Relaxed structures: Pmn21 WTe2(001) on P4/nmm PrOBr(001)

7 cells of WTe2(001) on 9 of PrOBr(001), with [3-10] along [100]; the film is strained by +2.2% and −3.5% in the plane and +1.5% along its normal. The learned potential PET-MAD placed the film on the substrate, for up to three pairs of terminations. DFT then relaxed up to 6 Å on each side of the interface, with the rest of the substrate held and the rest of the film rigid, and the same atoms of each slab alone.

The interface (54 Br, 54 O, 54 Pr, 56 Te and 28 W atoms), relaxed in r2SCAN+rVV10:
246
Lattice="-12.3069 0 0 -4.1023 -12.3069 0 0 0 50.4" pbc="T T F"
Br -14.358 -12.305 7.601
Br -10.255 -12.305 7.601
Br -6.153 -12.305 7.601
Br -14.358 -8.202 7.601
Br -10.255 -8.202 7.601
Br -6.153 -8.202 7.601
Br -10.256 -4.1 7.601
Br -6.153 -4.1 7.601
Br -2.051 -4.1 7.601
Pr -12.303 -10.257 9.205
Pr -8.2 -10.257 9.205
Pr -4.098 -10.257 9.205
Pr -12.303 -6.154 9.205
Pr -8.2 -6.154 9.205
Pr -4.098 -6.154 9.205
Pr -12.303 -2.052 9.205
Pr -8.2 -2.052 9.205
Pr -4.098 -2.052 9.205
O -16.402 -12.305 10.42
O -12.3 -12.305 10.42
O -8.198 -12.305 10.42
O -14.353 -10.255 10.418
O -10.251 -10.255 10.418
O -6.149 -10.255 10.418
O -12.3 -8.203 10.42
O -8.198 -8.203 10.42
O -4.095 -8.203 10.42
O -14.353 -6.153 10.418
O -10.251 -6.153 10.418
O -6.149 -6.153 10.418
O -12.3 -4.101 10.42
O -8.198 -4.101 10.42
O -4.095 -4.101 10.42
O -10.251 -2.05 10.418
O -6.149 -2.05 10.418
O -2.046 -2.05 10.418
Pr -14.358 -12.305 11.638
Pr -10.256 -12.305 11.638
Pr -6.154 -12.305 11.638
Pr -14.358 -8.202 11.638
Pr -10.256 -8.202 11.638
Pr -6.154 -8.202 11.638
Pr -10.256 -4.1 11.638
Pr -6.154 -4.1 11.638
Pr -2.051 -4.1 11.638
Br -12.307 -10.256 13.147
Br -8.205 -10.256 13.147
Br -4.102 -10.256 13.147
Br -12.307 -6.153 13.147
Br -8.205 -6.153 13.147
Br -4.102 -6.153 13.147
Br -12.307 -2.051 13.147
Br -8.205 -2.051 13.147
Br -4.102 -2.051 13.147
Br -14.358 -8.205 15.159
Br -10.256 -8.205 15.159
Br -6.153 -8.205 15.159
Br -10.256 -4.102 15.159
Br -6.153 -4.102 15.159
Br -2.051 -4.102 15.159
Br -10.256 0 15.159
Br -6.153 0 15.159
Br -2.051 0 15.159
Pr -12.307 -10.256 16.651
Pr -8.205 -10.256 16.651
Pr -4.102 -10.256 16.651
Pr -12.307 -6.153 16.651
Pr -8.205 -6.153 16.651
Pr -4.102 -6.153 16.651
Pr -12.307 -2.051 16.651
Pr -8.205 -2.051 16.651
Pr -4.102 -2.051 16.651
O -14.358 -10.256 17.836
O -10.256 -10.256 17.836
O -6.153 -10.256 17.836
O -12.307 -8.205 17.836
O -8.205 -8.205 17.836
O -4.102 -8.205 17.836
O -10.256 -6.153 17.836
O -6.153 -6.153 17.836
O -2.051 -6.153 17.836
O -12.307 -4.102 17.836
O -8.205 -4.102 17.836
O -4.102 -4.102 17.836
O -10.256 -2.051 17.836
O -6.153 -2.051 17.836
O -2.051 -2.051 17.836
O -8.205 0 17.836
O -4.102 0 17.836
O 0 0 17.836
Pr -14.358 -8.205 19.022
Pr -10.256 -8.205 19.022
Pr -6.153 -8.205 19.022
Pr -10.256 -4.102 19.022
Pr -6.153 -4.102 19.022
Pr -2.051 -4.102 19.022
Pr -10.256 0 19.022
Pr -6.153 0 19.022
Pr -2.051 0 19.022
Br -12.307 -10.256 20.514
Br -8.205 -10.256 20.514
Br -4.102 -10.256 20.514
Br -12.307 -6.153 20.514
Br -8.205 -6.153 20.514
Br -4.102 -6.153 20.514
Br -12.307 -2.051 20.514
Br -8.205 -2.051 20.514
Br -4.102 -2.051 20.514
Br -14.358 -8.205 22.526
Br -10.256 -8.205 22.526
Br -6.153 -8.205 22.526
Br -10.256 -4.102 22.526
Br -6.153 -4.102 22.526
Br -2.051 -4.102 22.526
Br -10.256 0 22.526
Br -6.153 0 22.526
Br -2.051 0 22.526
Pr -12.303 -10.254 24.024
Pr -8.203 -10.254 24.027
Pr -4.1 -10.256 24.023
Pr -12.308 -6.156 24.024
Pr -8.205 -6.154 24.024
Pr -4.103 -6.155 24.026
Pr -12.306 -2.053 24.026
Pr -8.205 -2.05 24.024
Pr -4.102 -2.051 24.017
O -12.306 -12.303 25.206
O -14.354 -10.255 25.216
O -10.254 -10.253 25.216
O -6.149 -10.255 25.206
O -12.306 -8.206 25.218
O -8.205 -8.201 25.216
O -4.1 -8.207 25.214
O -10.257 -6.155 25.217
O -6.157 -6.153 25.208
O -2.052 -6.157 25.214
O -12.307 -4.109 25.208
O -8.207 -4.102 25.213
O -4.104 -4.101 25.209
O -10.255 -2.052 25.214
O -6.152 -2.05 25.207
O -2.054 -2.053 25.206
O -12.304 0 25.212
O -4.101 -0.002 25.208
Pr -14.354 -12.304 26.396
Pr -14.357 -8.207 26.4
Pr -10.256 -8.203 26.402
Pr -6.151 -8.205 26.398
Pr -10.257 -4.106 26.396
Pr -6.154 -4.1 26.393
Pr -2.054 -4.101 26.395
Pr -6.151 -0.003 26.395
Pr -2.051 -0.001 26.392
Br -8.16 -10.256 27.948
Br -12.335 -2.091 27.941
Br -12.288 -10.271 27.999
Br -4.098 -10.265 28.005
Br -12.322 -6.161 28.004
Br -8.202 -6.135 28.007
Br -4.135 -6.15 27.953
Br -8.19 -2.011 27.957
Br -4.102 -2.05 28.007
Te -6.428 -11.912 31.407
Te -9.389 -10.152 31.434
Te -12.283 -8.383 31.449
Te -2.889 -6.641 31.437
Te -5.851 -4.871 31.41
Te -8.798 -3.134 31.453
Te -11.678 -1.335 31.458
Te -12.537 -11.873 32.037
Te -15.441 -10.116 32.039
Te -6.087 -8.361 31.997
Te -9.025 -6.602 32.028
Te -11.939 -4.831 32.043
Te -2.56 -3.092 32.011
Te -5.513 -1.328 32.007
W -8.223 -11.58 33.396
W -11.156 -9.817 33.433
W -14.072 -8.06 33.436
W -4.707 -6.3 33.394
W -7.633 -4.551 33.416
W -10.575 -2.78 33.447
W -1.197 -1.02 33.41
W -5.463 -10.585 33.585
W -8.398 -8.831 33.595
W -11.326 -7.065 33.621
W -1.949 -5.312 33.612
W -4.88 -3.555 33.583
W -7.816 -1.796 33.608
W -10.738 -0.033 33.634
Te -10.526 -12.051 34.982
Te -13.458 -10.282 35.008
Te -4.095 -8.525 34.975
Te -7.011 -6.777 34.972
Te -9.938 -5.012 34.999
Te -12.886 -3.246 34.992
Te -3.506 -1.5 34.966
Te -4.343 -12.005 35.597
Te -7.257 -10.259 35.575
Te -10.175 -8.491 35.601
Te -13.117 -6.727 35.611
Te -3.754 -4.982 35.582
Te -6.664 -3.224 35.586
Te -9.592 -1.458 35.616
Te -11.747 -10.752 38.665
Te -14.677 -8.994 38.665
Te -5.3 -7.236 38.665
Te -8.231 -5.478 38.665
Te -11.161 -3.72 38.665
Te -1.784 -1.961 38.665
Te -4.714 -0.203 38.665
Te -5.601 -10.767 39.27
Te -8.531 -9.009 39.27
Te -11.461 -7.251 39.27
Te -2.084 -5.492 39.27
Te -5.015 -3.734 39.27
Te -7.945 -1.976 39.27
Te -10.875 -0.218 39.27
W -9.947 -11.062 40.653
W -12.877 -9.303 40.653
W -3.5 -7.545 40.653
W -6.431 -5.787 40.653
W -9.361 -4.029 40.653
W -12.291 -2.271 40.653
W -2.914 -0.513 40.653
W -12.678 -12.064 40.852
W -15.608 -10.306 40.852
W -6.232 -8.548 40.852
W -9.162 -6.79 40.852
W -12.092 -5.032 40.852
W -2.716 -3.274 40.852
W -5.646 -1.516 40.852
Te -7.647 -10.602 42.243
Te -10.577 -8.844 42.243
Te -13.507 -7.086 42.243
Te -4.13 -5.328 42.243
Te -7.061 -3.57 42.243
Te -9.991 -1.812 42.243
Te -0.614 -0.054 42.243
Te -13.807 -10.618 42.838
Te -4.43 -8.86 42.838
Te -7.36 -7.101 42.838
Te -10.29 -5.343 42.838
Te -13.221 -3.585 42.838
Te -3.844 -1.827 42.838
Te -6.774 -0.069 42.838

The strained slab of Pmn21 WTe2(001) alone (56 Te and 28 W atoms), relaxed in r2SCAN+rVV10:
84
Lattice="-12.3069 0 0 -4.1023 -12.3069 0 0 0 25.6" pbc="T T F"
Te -6.421 -11.91 7.101
Te -9.352 -10.152 7.1
Te -12.281 -8.393 7.1
Te -2.906 -6.636 7.101
Te -5.835 -4.876 7.099
Te -8.766 -3.12 7.101
Te -11.696 -1.361 7.099
Te -12.517 -11.882 7.705
Te -15.446 -10.122 7.7
Te -6.07 -8.365 7.704
Te -9 -6.607 7.702
Te -11.93 -4.848 7.702
Te -2.554 -3.091 7.703
Te -5.484 -1.331 7.7
W -8.213 -11.576 9.084
W -11.144 -9.819 9.085
W -14.072 -8.061 9.084
W -4.699 -6.301 9.084
W -7.625 -4.546 9.084
W -10.559 -2.785 9.084
W -1.18 -1.03 9.085
W -5.45 -10.591 9.275
W -8.386 -8.83 9.275
W -11.314 -7.072 9.275
W -1.935 -5.316 9.275
W -4.872 -3.554 9.275
W -7.793 -1.802 9.275
W -10.734 -0.038 9.275
Te -10.524 -12.045 10.65
Te -4.078 -8.528 10.648
Te -9.939 -5.011 10.649
Te -3.494 -1.494 10.65
Te -13.457 -10.286 10.65
Te -7.01 -6.77 10.651
Te -12.869 -3.254 10.651
Te -4.315 -12.014 11.265
Te -7.242 -10.253 11.26
Te -10.174 -8.495 11.263
Te -13.103 -6.738 11.263
Te -3.726 -4.978 11.26
Te -6.658 -3.223 11.265
Te -9.586 -1.461 11.259
Te -11.66 -10.641 14.332
Te -14.59 -8.883 14.332
Te -5.213 -7.124 14.332
Te -8.144 -5.366 14.332
Te -11.074 -3.608 14.332
Te -1.697 -1.85 14.332
Te -4.628 -0.092 14.332
Te -5.514 -10.655 14.936
Te -8.444 -8.897 14.936
Te -11.374 -7.139 14.936
Te -1.997 -5.381 14.936
Te -4.928 -3.623 14.936
Te -7.858 -1.865 14.936
Te -10.788 -0.107 14.936
W -9.86 -10.95 16.319
W -12.79 -9.192 16.319
W -3.414 -7.434 16.319
W -6.344 -5.676 16.319
W -9.274 -3.918 16.319
W -12.204 -2.159 16.319
W -2.828 -0.401 16.319
W -12.591 -11.953 16.519
W -15.521 -10.195 16.519
W -6.145 -8.437 16.519
W -9.075 -6.679 16.519
W -12.005 -4.92 16.519
W -2.629 -3.162 16.519
W -5.559 -1.404 16.519
Te -4.63 -12.249 17.909
Te -7.56 -10.491 17.909
Te -10.49 -8.733 17.909
Te -13.42 -6.975 17.909
Te -4.044 -5.217 17.909
Te -6.974 -3.459 17.909
Te -9.904 -1.7 17.909
Te -10.79 -12.264 18.504
Te -13.72 -10.506 18.504
Te -4.343 -8.748 18.504
Te -7.273 -6.99 18.504
Te -10.204 -5.232 18.504
Te -13.134 -3.474 18.504
Te -3.757 -1.716 18.504
